Relaxed structures: Al0.0625Ga0.9375N/AlN on Al0.4375Ga0.5625N(0001)

Each layer is strained to the substrate's lattice, and an alloy is one quasirandom cell.

Bulk Al0.0625Ga0.9375N, strained in its (0001) plane (Al0.0625Ga0.9375N), relaxed in r2SCAN+rVV10:
{"group": "P3m1", "cell": {"a": 6.294, "c": 10.386}, "sites": [["Al", "1a", 0, 0, 0.1246], ["Ga", "1a", 0, 0, 0.6252], ["Ga", "1c", "2/3", "1/3", 0.3753], ["Ga", "1c", "2/3", "1/3", 0.875], ["Ga", "3d", 0.0002, 0.5001, 0.1251], ["Ga", "3d", 0.0004, 0.5002, 0.6251], ["Ga", "3d", 0.166, 0.3319, 0.3742], ["Ga", "3d", 0.1664, 0.3328, 0.8762], ["N", "1a", 0, 0, 0.3069], ["N", "1a", 0, 0, 0.8124], ["N", "1c", "2/3", "1/3", 0.0622], ["N", "1c", "2/3", "1/3", 0.5628], ["N", "3d", 0.0006, 0.5003, 0.8129], ["N", "3d", 0.163, 0.326, 0.0643], ["N", "3d", 0.1664, 0.3329, 0.5618], ["N", "3d", 0.5, 0, 0.3124]]}

A superlattice of the two layers (26 Al, 22 Ga and 48 N atoms), relaxed in r2SCAN:
96
Lattice="6.294 0 0 -3.147 5.4508 0 0 0 30.363" pbc="T T T"
N 3.147 3.634 0.64
N 1.538 0.929 0.661
N 4.756 0.929 0.661
N 0 3.593 0.661
Al 0 1.817 1.285
Ga 3.147 1.816 1.29
Ga -1.572 4.543 1.29
Ga 1.572 4.543 1.29
N 0 1.817 3.187
N 3.147 1.817 3.245
N -1.574 4.542 3.245
N 1.574 4.542 3.245
Ga 1.567 0.912 3.872
Ga 4.727 0.912 3.872
Ga 0 3.626 3.872
Ga 3.147 3.634 3.884
N 1.571 0.91 5.832
N 4.723 0.91 5.832
N 0 3.631 5.832
N 3.147 3.634 5.842
Ga 0 1.817 6.479
Ga 3.147 1.814 6.476
Ga -1.571 4.544 6.476
Ga 1.571 4.544 6.476
N 0 1.817 8.433
N 3.147 1.813 8.438
N -1.57 4.544 8.438
N 1.57 4.544 8.438
Ga 1.571 0.91 9.084
Ga 4.723 0.91 9.084
Ga 0 3.631 9.084
Ga 3.147 3.634 9.07
N 1.538 0.929 11.048
N 4.756 0.929 11.048
N 0 3.593 11.048
N 3.147 3.634 11.025
Al 0 1.817 11.663
Ga 3.147 1.816 11.666
Ga -1.572 4.543 11.666
Ga 1.572 4.543 11.665
N 0 1.817 13.564
N 3.147 1.817 13.622
N -1.573 4.542 13.622
N 1.573 4.542 13.622
Ga 1.567 0.912 14.254
Ga 4.727 0.912 14.254
Ga 0 3.626 14.254
Ga 3.147 3.634 14.266
N 1.571 0.91 16.222
N 4.723 0.91 16.222
N 0 3.631 16.222
N 3.147 3.634 16.228
Al 0 1.817 16.793
Al 3.147 1.816 16.789
Al -1.573 4.543 16.789
Al 1.573 4.543 16.789
N 0 1.817 18.684
N 3.147 1.816 18.682
N -1.573 4.543 18.682
N 1.573 4.543 18.682
Al 1.574 0.908 19.26
Al 4.72 0.908 19.26
Al 0 3.634 19.26
Al 3.147 3.634 19.257
N 3.147 3.634 21.148
N 1.574 0.908 21.151
N 4.72 0.908 21.151
N 0 3.634 21.151
Al 0 1.817 21.728
Al 3.147 1.817 21.728
Al -1.574 4.542 21.728
Al 1.574 4.542 21.728
N 0 1.817 23.618
N 3.147 1.817 23.618
N -1.574 4.542 23.618
N 1.574 4.542 23.618
Al 1.574 0.908 24.196
Al 4.72 0.908 24.196
Al 0 3.634 24.196
Al 3.147 3.634 24.198
N 1.574 0.908 26.086
N 4.72 0.908 26.086
N 0 3.634 26.086
N 3.147 3.634 26.089
Al 0 1.817 26.662
Al 3.147 1.815 26.665
Al -1.572 4.543 26.665
Al 1.572 4.543 26.665
N 0 1.817 28.549
N 3.147 1.814 28.555
N -1.571 4.544 28.555
N 1.571 4.544 28.555
Al 1.571 0.91 29.131
Al 4.723 0.91 29.131
Al 0 3.631 29.131
Al 3.147 3.634 29.122

A superlattice of the two layers (25 Al, 23 Ga and 48 N atoms), relaxed in r2SCAN:
96
Lattice="6.294 0 0 -3.147 5.4508 0 0 0 30.363" pbc="T T T"
N 0 1.817 0.638
N 3.147 1.817 0.638
N -1.574 4.542 0.638
N 1.574 4.542 0.638
Ga 1.574 0.908 1.291
Ga 4.72 0.908 1.291
Ga 0 3.634 1.291
Ga 3.147 3.634 1.293
N 1.574 0.908 3.247
N 4.72 0.908 3.247
N 0 3.634 3.247
N 3.147 3.634 3.251
Ga 0 1.817 3.887
Ga 3.147 1.816 3.891
Ga -1.572 4.543 3.891
Ga 1.572 4.543 3.891
N 0 1.817 5.841
N 3.147 1.814 5.85
N -1.571 4.544 5.85
N 1.571 4.544 5.85
Ga 1.57 0.91 6.493
Ga 4.724 0.91 6.493
Ga 0 3.63 6.493
Ga 3.147 3.634 6.483
N 3.147 3.634 8.434
N 1.538 0.929 8.456
N 4.756 0.929 8.456
N 0 3.593 8.456
Al 0 1.817 9.071
Ga 3.147 1.815 9.073
Ga -1.572 4.543 9.073
Ga 1.572 4.543 9.073
N 0 1.817 10.971
N 3.147 1.817 11.029
N -1.573 4.542 11.029
N 1.573 4.542 11.029
Ga 1.567 0.912 11.657
Ga 4.727 0.912 11.657
Ga 0 3.626 11.657
Ga 3.147 3.634 11.667
N 1.571 0.91 13.617
N 4.723 0.91 13.617
N 0 3.631 13.617
N 3.147 3.634 13.623
Ga 0 1.817 14.269
Ga 3.147 1.816 14.263
Ga -1.573 4.543 14.263
Ga 1.573 4.543 14.263
N 0 1.817 16.232
N 3.147 1.816 16.228
N -1.573 4.543 16.228
N 1.573 4.543 16.228
Al 1.574 0.908 16.795
Al 4.72 0.908 16.795
Al 0 3.634 16.795
Al 3.147 3.634 16.792
N 1.574 0.908 18.685
N 4.72 0.908 18.685
N 0 3.634 18.685
N 3.147 3.634 18.683
Al 0 1.817 19.261
Al 3.147 1.817 19.261
Al -1.574 4.542 19.261
Al 1.574 4.542 19.261
N 0 1.817 21.15
N 3.147 1.817 21.149
N -1.574 4.542 21.149
N 1.574 4.542 21.149
Al 1.574 0.908 21.725
Al 4.72 0.908 21.725
Al 0 3.634 21.725
Al 3.147 3.634 21.725
N 1.573 0.908 23.614
N 4.721 0.908 23.614
N 0 3.634 23.614
N 3.147 3.634 23.614
Al 0 1.817 24.19
Al 3.147 1.817 24.189
Al -1.574 4.542 24.189
Al 1.574 4.542 24.189
N 0 1.817 26.078
N 3.147 1.817 26.077
N -1.574 4.542 26.077
N 1.574 4.542 26.077
Al 1.574 0.908 26.653
Al 4.72 0.908 26.653
Al 0 3.634 26.653
Al 3.147 3.634 26.652
N 1.574 0.908 28.54
N 4.72 0.908 28.54
N 0 3.634 28.54
N 3.147 3.634 28.54
Al 0 1.817 29.114
Al 3.147 1.817 29.113
Al -1.574 4.542 29.113
Al 1.574 4.542 29.113
